Relaxed structures: P21/m Zn3Mo2O9(001) on R-3c TeO3(11-20)

2 cells of Zn3Mo2O9(001) on 3 of TeO3(11-20), with [010] along [2-201]; the film is strained by +4.5% and −3.6% in the plane and −0.5% along its normal. The learned potential PET-MAD placed the film on the substrate, for up to three pairs of terminations. DFT then relaxed up to 6 Å on each side of the interface, with the rest of the substrate held and the rest of the film rigid, and the same atoms of each slab alone.

The strained slab of P21/m Zn3Mo2O9(001) alone (24 Mo, 108 O and 36 Zn atoms), relaxed in r2SCAN+rVV10:
168
Lattice="0.579 7.096 0 -15.5434 0 0 0 0 34.56" pbc="T T F"
O -14.095 0.068 6.81
O -6.322 0.068 6.809
O -15.003 3.684 6.894
O -7.231 3.683 6.894
Zn -14.535 1.875 6.965
Zn -6.761 1.875 6.964
Zn -14.246 5.422 7.035
Zn -6.475 5.422 7.033
O -10.851 0.109 7.911
O -3.08 0.101 7.912
Zn -12.771 0.045 8.223
Zn -4.999 0.044 8.223
O -12.594 5.06 8.222
O -4.826 5.06 8.224
O -12.819 2.198 8.26
O -5.042 2.196 8.257
O -8.342 1.505 8.355
O -0.576 1.507 8.352
Zn -8.332 3.664 8.483
Zn -0.56 3.665 8.484
O -7.912 5.743 8.529
O -0.136 5.744 8.534
O -10.256 3.521 8.684
O -2.483 3.528 8.687
Mo -9.377 0.154 8.862
Mo -1.606 0.153 8.863
Mo -11.981 3.583 8.99
Mo -4.209 3.583 8.991
O -12.882 0.061 10.186
O -5.11 0.061 10.186
O -7.734 3.53 10.352
O 0.038 3.528 10.352
O -9.769 0.233 10.571
O -1.999 0.235 10.571
O -12.259 3.658 10.716
O -4.491 3.656 10.716
Mo -13.159 0.13 11.917
Mo -5.387 0.13 11.917
Mo -8.117 3.592 12.063
Mo -0.345 3.592 12.063
O -14.895 0.129 12.199
O -7.124 0.129 12.199
Zn -9.057 0.083 12.389
Zn -1.285 0.083 12.389
O -9.15 2.217 12.537
O -1.378 2.217 12.537
O -8.987 5.074 12.478
O -1.215 5.074 12.478
O -12.327 1.527 12.644
O -4.555 1.527 12.644
Zn -12.456 3.673 12.636
Zn -4.684 3.673 12.636
O -11.943 5.777 12.71
O -4.172 5.777 12.71
O -14.383 3.642 12.977
O -6.611 3.642 12.977
O -10.013 0.075 14.086
O -2.241 0.075 14.086
Zn -10.64 1.871 14.136
Zn -2.869 1.871 14.136
Zn -10.352 5.417 14.138
Zn -2.58 5.417 14.138
O -11.274 3.663 14.186
O -3.502 3.663 14.186
O -14.672 0.099 15.297
O -6.901 0.099 15.297
Zn -8.827 0.062 15.635
Zn -1.056 0.062 15.635
O -8.959 2.213 15.626
O -1.188 2.213 15.626
O -8.76 5.058 15.563
O -0.989 5.058 15.563
O -12.136 1.517 15.736
O -4.365 1.517 15.736
O -11.716 5.755 15.797
O -3.944 5.755 15.797
Zn -12.227 3.653 15.886
Zn -4.455 3.653 15.886
O -14.16 3.6 16.075
O -6.388 3.6 16.075
Mo -13.166 0.143 16.211
Mo -5.394 0.143 16.211
Mo -8.124 3.607 16.355
Mo -0.353 3.607 16.355
O -8.979 0.076 17.563
O -1.208 0.076 17.563
O -11.597 3.566 17.726
O -3.825 3.566 17.726
O -13.539 0.167 17.931
O -5.768 0.167 17.931
O -8.389 3.664 18.092
O -0.617 3.664 18.092
Mo -9.24 0.13 19.301
Mo -1.468 0.13 19.301
Mo -11.969 3.592 19.446
Mo -4.198 3.592 19.446
O -10.976 0.129 19.583
O -3.204 0.129 19.583
Zn -12.909 0.083 19.772
Zn -5.138 0.083 19.772
O -13.002 2.217 19.92
O -5.23 2.217 19.92
O -12.839 5.074 19.861
O -5.067 5.074 19.861
O -8.408 1.527 20.027
O -0.636 1.527 20.027
Zn -8.537 3.673 20.019
Zn -0.765 3.673 20.019
O -8.024 5.777 20.093
O -0.252 5.777 20.093
O -10.464 3.642 20.361
O -2.692 3.642 20.361
O -13.865 0.075 21.469
O -6.094 0.075 21.469
Zn -14.493 1.871 21.519
Zn -6.721 1.871 21.519
Zn -14.204 5.417 21.522
Zn -6.433 5.417 21.522
O -15.126 3.663 21.57
O -7.355 3.663 21.57
O -10.753 0.099 22.68
O -2.982 0.099 22.68
O -12.773 2.152 22.918
O -5.002 2.152 22.918
O -12.593 5.029 22.891
O -4.822 5.029 22.891
Zn -12.691 0.018 23.047
Zn -4.919 0.018 23.047
O -8.19 1.51 23.1
O -0.418 1.51 23.1
O -7.772 5.754 23.231
O -0.001 5.754 23.231
O -10.188 3.517 23.327
O -2.416 3.517 23.327
Zn -8.25 3.672 23.315
Zn -0.478 3.672 23.315
Mo -9.238 0.159 23.572
Mo -1.466 0.159 23.572
Mo -11.919 3.547 23.602
Mo -4.148 3.547 23.602
O -12.276 7.049 24.996
O -4.505 7.049 24.996
O -7.787 3.656 25.207
O -0.015 3.656 25.207
O -9.641 0.291 25.278
O -1.869 0.291 25.278
O -12.174 3.546 25.328
O -4.402 3.546 25.328
Mo -12.435 7.064 26.753
Mo -4.663 7.064 26.753
Mo -8.05 3.75 26.947
Mo -0.278 3.75 26.947
Zn -8.871 0.308 27.037
Zn -1.1 0.308 27.037
O -14.726 0.184 27.12
O -6.955 0.184 27.12
Zn -12.404 3.446 27.212
Zn -4.633 3.446 27.212
O -12.165 1.41 27.397
O -4.393 1.41 27.397
O -9.046 2.329 27.412
O -1.274 2.329 27.412
O -8.676 5.374 27.351
O -0.904 5.374 27.351
O -11.941 5.481 27.407
O -4.169 5.481 27.407
O -14.25 3.579 27.73
O -6.478 3.579 27.73

The interface (24 Mo, 252 O, 48 Te and 36 Zn atoms), relaxed in r2SCAN+rVV10:
360
Lattice="0.579 7.096 0 -15.5434 0 0 0 0 56" pbc="T T F"
O -13.525 4.257 7.365
O -8.344 4.257 7.365
O -3.162 4.257 7.365
O -11.493 6.38 7.378
O -6.312 6.38 7.378
O -1.131 6.38 7.378
O -12.811 1.771 8.101
O -7.629 1.771 8.101
O -2.448 1.771 8.101
Te -12.735 3.589 8.823
Te -7.554 3.589 8.823
Te -2.372 3.589 8.823
Te -12.303 7.051 8.824
Te -7.122 7.051 8.824
Te -1.941 7.051 8.824
O -14.628 0.445 9.528
O -9.447 0.445 9.528
O -4.266 0.445 9.528
O -10.988 3.103 9.527
O -5.807 3.103 9.527
O -0.626 3.103 9.527
O -12.525 5.32 9.711
O -7.343 5.32 9.711
O -2.162 5.32 9.711
O -11.943 0.578 10.365
O -6.762 0.578 10.365
O -1.581 0.578 10.365
O -13.673 2.97 10.366
O -8.492 2.97 10.366
O -3.311 2.97 10.366
O -9.933 5.321 10.485
O -4.752 5.321 10.485
O 0.429 5.321 10.485
Te -10.101 3.556 11.221
Te -4.92 3.556 11.221
Te 0.261 3.556 11.221
Te -14.938 7.085 11.22
Te -9.757 7.085 11.22
Te -4.576 7.085 11.22
O -10.219 1.774 11.923
O -5.038 1.774 11.923
O 0.143 1.774 11.923
O -11.737 4.053 12.074
O -6.556 4.053 12.074
O -1.375 4.053 12.074
O -13.303 6.593 12.075
O -8.121 6.593 12.075
O -2.94 6.593 12.075
O -14.304 4.075 12.799
O -9.123 4.075 12.799
O -3.942 4.075 12.799
O -10.732 6.572 12.801
O -5.55 6.572 12.801
O -0.369 6.572 12.801
O -12.807 1.774 12.965
O -7.626 1.774 12.965
O -2.445 1.774 12.965
Te -12.953 0 13.691
Te -7.772 0 13.691
Te -2.591 0 13.691
Te -12.663 3.548 13.691
Te -7.482 3.548 13.691
Te -2.301 3.548 13.691
O -12.519 5.322 14.377
O -7.337 5.322 14.377
O -2.156 5.322 14.377
O -14.572 0.499 14.569
O -9.39 0.499 14.569
O -4.209 0.499 14.569
O -11.045 3.049 14.569
O -5.863 3.049 14.569
O -0.682 3.049 14.569
O -11.981 0.499 15.255
O -6.8 0.499 15.255
O -1.619 0.499 15.255
O -13.635 3.049 15.255
O -8.454 3.049 15.255
O -3.273 3.049 15.255
O -9.928 5.322 15.446
O -4.747 5.322 15.446
O 0.434 5.322 15.446
Te -10.362 0 16.133
Te -5.181 0 16.133
Te 0 0 16.133
Te -10.073 3.548 16.133
Te -4.892 3.548 16.133
Te 0.29 3.548 16.133
O -10.217 1.774 16.819
O -5.036 1.774 16.819
O 0.145 1.774 16.819
O -11.692 4.047 17.01
O -6.51 4.047 17.01
O -1.329 4.047 17.01
O -13.346 6.597 17.01
O -8.165 6.597 17.01
O -2.983 6.597 17.01
O -14.282 4.047 17.696
O -9.101 4.047 17.696
O -3.92 4.047 17.696
O -10.755 6.597 17.696
O -5.574 6.597 17.696
O -0.393 6.597 17.696
O -12.808 1.774 17.887
O -7.627 1.774 17.887
O -2.446 1.774 17.887
Te -12.953 0 18.574
Te -7.772 0 18.574
Te -2.591 0 18.574
Te -12.663 3.548 18.574
Te -7.482 3.548 18.574
Te -2.301 3.548 18.574
O -12.519 5.322 19.261
O -7.337 5.322 19.261
O -2.156 5.322 19.261
O -14.572 0.499 19.451
O -9.39 0.499 19.451
O -4.209 0.499 19.451
O -11.045 3.049 19.451
O -5.863 3.049 19.451
O -0.682 3.049 19.451
O -11.981 0.499 20.138
O -6.8 0.499 20.138
O -1.619 0.499 20.138
O -13.635 3.049 20.138
O -8.454 3.049 20.138
O -3.273 3.049 20.138
O -9.928 5.322 20.329
O -4.747 5.322 20.329
O 0.434 5.322 20.329
Te -10.362 0 21.015
Te -5.181 0 21.015
Te 0 0 21.015
Te -10.073 3.548 21.015
Te -4.892 3.548 21.015
Te 0.29 3.548 21.015
O -10.245 1.776 21.71
O -5.016 1.77 21.71
O 0.146 1.775 21.706
O -1.357 4.043 21.848
O -6.507 4.03 21.923
O -11.716 4.067 21.859
O -2.982 6.546 21.881
O -13.343 6.591 21.916
O -8.159 6.628 21.926
O -9.087 4.036 22.595
O -14.296 4.06 22.589
O -3.942 4.074 22.584
O -10.722 6.576 22.593
O -5.56 6.609 22.599
O -0.377 6.62 22.621
O -2.471 1.724 22.734
O -12.838 1.77 22.761
O -7.611 1.786 22.848
Te -2.347 3.51 23.398
Te -12.658 3.555 23.431
Te -7.755 0.013 23.531
Te -12.313 7.088 23.459
Te -2.057 7.054 23.458
Te -7.457 3.555 23.558
O -0.678 2.91 24.148
O -12.5 5.318 24.143
O -2.045 5.258 24.122
O -7.325 5.34 24.207
O -11.053 3.021 24.265
O -14.517 0.537 24.36
O -9.387 0.536 24.393
O -4.168 0.468 24.414
O -5.822 3.108 24.407
O -13.673 3.024 25.027
O -3.195 2.99 25.01
O -6.767 0.431 25.118
O -1.684 0.418 25.137
O -12.019 0.48 25.083
O -8.502 3.123 25.144
O -14.936 5.304 25.058
O -9.976 5.365 25.197
O -4.463 5.328 25.292
Te 0.156 3.54 25.672
Te 0.575 7.057 25.797
Te -10.23 3.612 25.899
Te -4.749 3.559 26.016
Te -9.753 7.094 25.982
Te -4.548 7.065 26.066
O -15.38 1.795 26.534
O -10.35 1.828 26.622
O -5.04 1.781 26.553
O -11.88 4.064 26.649
O -1.256 4.139 26.625
O -6.195 4.085 26.987
O -8.317 6.647 27.003
O -3.016 6.831 27.189
O -14.611 6.573 27.5
O -10.962 6.672 27.528
O -3.551 3.901 27.62
O -9.446 4.147 27.563
O -5.502 6.678 27.657
Zn -7.755 0.335 28.279
Zn -12.421 3.519 28.295
Zn -5.287 4.885 28.511
O -13.264 1.729 28.604
O -7.534 2.226 28.621
Zn -15.381 1.359 28.659
O -1.924 1.546 28.734
O -0.03 3.378 28.766
Mo -1.735 3.944 28.769
O -1.582 5.655 28.829
Mo -3.394 0.533 28.978
Mo -11.9 0.604 29.021
Mo -8.332 3.723 28.958
O -4.625 1.667 29.059
O -10.545 1.571 29.331
O -7.174 4.974 29.269
O -12.359 4.048 30.053
O -15.39 0.165 30.186
O -7.847 0.2 30.227
O -4.653 4.259 30.163
O -9.261 3.664 30.443
O -2.055 3.652 30.484
O -11.677 6.837 30.5
O -3.05 6.925 30.609
Mo -12.706 3.737 31.763
Mo -4.846 3.796 31.835
Mo -8.143 0.126 31.935
Mo -0.334 0.115 31.873
O -14.453 3.651 31.93
O -6.578 3.684 32.115
Zn -0.874 3.685 32.082
Zn -8.492 3.678 32.222
Zn -4.6 0.169 32.346
O -1.24 1.58 32.28
O -12.011 2.193 32.3
O -4.126 2.229 32.307
O -0.744 5.791 32.287
O -9.046 1.588 32.372
O -8.591 5.822 32.354
Zn -12.462 0.124 32.457
O -11.944 5.037 32.685
O -4.09 5.11 32.746
O -14.372 0.152 32.79
O -6.6 0.152 32.79
O -9.422 3.68 33.899
O -1.651 3.68 33.899
Zn -10.05 5.476 33.948
Zn -2.278 5.476 33.948
O -11.262 0.173 33.999
O -3.491 0.173 33.999
Zn -10.341 1.927 33.951
Zn -2.569 1.927 33.951
O -14.082 3.705 35.11
O -6.31 3.705 35.11
O -8.749 1.568 35.375
O -0.977 1.568 35.375
Zn -8.236 3.668 35.448
Zn -0.465 3.668 35.448
O -8.369 5.819 35.439
O -0.597 5.819 35.439
O -11.546 5.123 35.549
O -3.774 5.123 35.549
O -11.704 2.265 35.61
O -3.933 2.265 35.61
Zn -12.215 0.163 35.699
Zn -4.443 0.163 35.699
O -14.148 0.11 35.887
O -6.376 0.11 35.887
Mo -12.575 3.748 36.023
Mo -4.804 3.748 36.023
Mo -8.113 0.117 36.167
Mo -0.341 0.117 36.167
O -8.389 3.682 37.376
O -0.617 3.682 37.376
O -11.585 0.076 37.539
O -3.814 0.076 37.539
O -12.948 3.772 37.744
O -5.177 3.772 37.744
O -8.377 0.174 37.904
O -0.605 0.174 37.904
Mo -8.649 3.736 39.113
Mo -0.877 3.736 39.113
Mo -11.958 0.102 39.259
Mo -4.186 0.102 39.259
O -10.385 3.735 39.395
O -2.614 3.735 39.395
Zn -12.319 3.689 39.585
Zn -4.547 3.689 39.585
O -12.828 1.584 39.674
O -5.056 1.584 39.674
O -12.411 5.823 39.733
O -4.64 5.823 39.733
Zn -8.525 0.183 39.832
Zn -0.753 0.183 39.832
O -7.817 5.133 39.84
O -0.045 5.133 39.84
O -8.012 2.287 39.906
O -0.241 2.287 39.906
O -10.452 0.152 40.173
O -2.68 0.152 40.173
Zn -14.193 1.927 41.334
Zn -6.421 1.927 41.334
O -13.275 3.68 41.282
O -5.503 3.68 41.282
Zn -13.902 5.476 41.331
Zn -6.13 5.476 41.331
O -15.115 0.173 41.382
O -7.343 0.173 41.382
O -10.162 3.705 42.493
O -2.391 3.705 42.493
O -12.601 1.568 42.759
O -4.829 1.568 42.759
Zn -12.089 3.668 42.831
Zn -4.317 3.668 42.831
O -12.221 5.819 42.822
O -4.449 5.819 42.822
O -7.626 5.123 42.932
O 0.145 5.123 42.932
O -7.785 2.265 42.993
O -0.013 2.265 42.993
Zn -8.296 0.163 43.082
Zn -0.524 0.163 43.082
O -10.229 0.11 43.271
O -2.457 0.11 43.271
Mo -8.656 3.748 43.407
Mo -0.884 3.748 43.407
Mo -11.965 0.117 43.551
Mo -4.193 0.117 43.551
O -12.304 3.692 44.752
O -4.532 3.692 44.752
O -15.352 0.011 44.892
O -7.58 0.011 44.892
O -9.047 3.814 45.115
O -1.275 3.814 45.115
O -12.227 0.187 45.281
O -4.455 0.187 45.281
Mo -12.565 3.763 46.482
Mo -4.793 3.763 46.482
Mo -7.978 0.091 46.6
Mo -0.206 0.091 46.6
O -14.287 3.805 46.797
O -6.516 3.805 46.797
O -8.853 1.603 46.939
O -1.082 1.603 46.939
Zn -8.437 3.676 46.98
Zn -0.665 3.676 46.98
O -8.421 5.827 47.102
O -0.649 5.827 47.102
Zn -12.361 0.209 47.242
Zn -4.589 0.209 47.242
O -11.743 5.155 47.212
O -3.971 5.155 47.212
O -11.956 2.285 47.253
O -4.184 2.285 47.253
O -14.276 0.143 47.548
O -6.504 0.143 47.548
Zn -10.298 1.922 48.436
Zn -2.526 1.922 48.436
Zn -10.005 5.475 48.513
Zn -2.234 5.475 48.513
O -11.026 0.18 48.641
O -3.254 0.18 48.641
O -9.557 3.666 48.556
O -1.786 3.666 48.556

The strained slab of P21/m Zn3Mo2O9(001) alone (24 Mo, 108 O and 36 Zn atoms), relaxed in r2SCAN+rVV10:
168
Lattice="0.579 7.096 0 -15.5434 0 0 0 0 34.56" pbc="T T F"
O -2.027 3.539 6.766
O -10.862 4.151 7.015
O -14.79 4.45 7.121
O -4.143 1.488 7.21
O -12.821 2.111 7.165
O -13.041 6.386 7.191
O -8.707 2.195 7.304
Zn -12.79 4.203 7.35
O -8.229 5.198 7.312
O -4.056 5.604 7.263
O -10.818 0.115 7.44
O -0.032 1.63 7.4
Zn -3.821 3.527 7.446
O -1.448 6.63 7.546
Zn 0.512 6.612 7.506
Zn -8.914 0.173 7.675
Mo -0.533 3.279 7.667
Mo -9.286 3.834 7.751
Mo -12.471 0.548 7.851
Mo -3.148 6.992 7.902
O -4.447 3.581 9.231
O -7.84 0.066 9.27
O -12.62 3.911 9.263
O -0.872 3.568 9.366
O -14.915 6.805 9.427
O -9.47 3.844 9.509
O -12.58 0.574 9.604
O -4 0.008 9.652
Mo -4.914 3.692 10.918
Mo -8.143 0.109 11.013
Mo -12.638 3.847 11.003
O -6.673 3.756 11.007
Mo -0.394 0.018 11.076
O -1.277 1.554 11.329
Zn -0.708 3.609 11.326
Zn -8.606 3.688 11.256
O -9.036 1.593 11.383
Zn -4.665 0.138 11.517
O -14.328 3.865 11.462
O -8.598 5.852 11.496
Zn -12.477 0.284 11.563
O -4.113 5.093 11.65
O -11.74 5.256 11.61
O -0.864 5.77 11.579
O -4.308 2.236 11.724
O -11.9 2.357 11.656
O -14.401 0.133 11.919
O -6.629 0.133 11.919
O -9.451 3.661 13.027
O -1.68 3.661 13.027
O -11.291 0.153 13.127
O -3.52 0.153 13.127
Zn -10.37 1.907 13.08
Zn -2.598 1.907 13.08
Zn -10.079 5.457 13.077
Zn -2.307 5.457 13.077
O -14.111 3.685 14.238
O -6.339 3.685 14.238
O -8.778 1.548 14.504
O -1.006 1.548 14.504
Zn -8.266 3.648 14.576
Zn -0.494 3.648 14.576
O -8.398 5.8 14.567
O -0.626 5.8 14.567
O -11.733 2.245 14.738
O -3.962 2.245 14.738
O -11.575 5.103 14.677
O -3.803 5.103 14.677
Zn -12.244 0.143 14.828
Zn -4.473 0.143 14.828
O -14.177 0.09 15.016
O -6.406 0.09 15.016
Mo -12.605 3.729 15.152
Mo -4.833 3.729 15.152
Mo -8.142 0.098 15.296
Mo -0.37 0.098 15.296
O -8.418 3.662 16.504
O -0.646 3.662 16.504
O -11.614 0.057 16.668
O -3.843 0.057 16.668
O -12.978 3.753 16.872
O -5.206 3.753 16.872
O -8.406 0.154 17.033
O -0.634 0.154 17.033
Mo -8.678 3.716 18.242
Mo -0.906 3.716 18.242
Mo -11.987 0.082 18.387
Mo -4.215 0.082 18.387
O -10.414 3.716 18.524
O -2.643 3.716 18.524
Zn -12.348 3.67 18.713
Zn -4.576 3.67 18.713
O -12.857 1.564 18.802
O -5.085 1.564 18.802
O -12.441 5.804 18.861
O -4.669 5.804 18.861
Zn -8.554 0.164 18.961
Zn -0.782 0.164 18.961
O -8.042 2.267 19.034
O -0.27 2.267 19.034
O -7.846 5.113 18.969
O -0.074 5.113 18.969
O -10.481 0.133 19.302
O -2.71 0.133 19.302
O -13.304 3.661 20.41
O -5.532 3.661 20.41
O -15.144 0.153 20.511
O -7.372 0.153 20.511
Zn -14.222 1.907 20.463
Zn -6.45 1.907 20.463
Zn -13.931 5.457 20.46
Zn -6.159 5.457 20.46
O -10.192 3.685 21.621
O -2.42 3.685 21.621
O -12.63 1.548 21.887
O -4.859 1.548 21.887
Zn -12.118 3.648 21.959
Zn -4.346 3.648 21.959
O -12.25 5.8 21.95
O -4.479 5.8 21.95
O -7.814 2.245 22.122
O -0.042 2.245 22.122
O -7.656 5.103 22.06
O 0.116 5.103 22.06
Zn -8.325 0.143 22.211
Zn -0.553 0.143 22.211
O -10.258 0.09 22.399
O -2.486 0.09 22.399
Mo -8.685 3.729 22.535
Mo -0.914 3.729 22.535
Mo -11.994 0.098 22.679
Mo -4.223 0.098 22.679
O -12.333 3.672 23.88
O -4.561 3.672 23.88
O -14.802 7.087 24.02
O -7.03 7.087 24.02
O -9.076 3.794 24.243
O -1.304 3.794 24.243
O -12.257 0.168 24.409
O -4.485 0.168 24.409
Mo -12.594 3.743 25.61
Mo -4.822 3.743 25.61
Mo -8.007 0.072 25.728
Mo -0.236 0.072 25.728
O -14.317 3.786 25.925
O -6.545 3.786 25.925
O -8.882 1.583 26.067
O -1.111 1.583 26.067
Zn -8.466 3.657 26.109
Zn -0.694 3.657 26.109
O -8.45 5.807 26.23
O -0.679 5.807 26.23
O -11.772 5.135 26.341
O -4.001 5.135 26.341
Zn -12.39 0.189 26.371
Zn -4.618 0.189 26.371
O -11.985 2.266 26.381
O -4.213 2.266 26.381
O -14.305 0.124 26.677
O -6.533 0.124 26.677
Zn -10.327 1.902 27.565
Zn -2.555 1.902 27.565
Zn -10.035 5.456 27.642
Zn -2.263 5.456 27.642
O -9.587 3.646 27.685
O -1.815 3.646 27.685
O -11.055 0.161 27.77
O -3.284 0.161 27.77
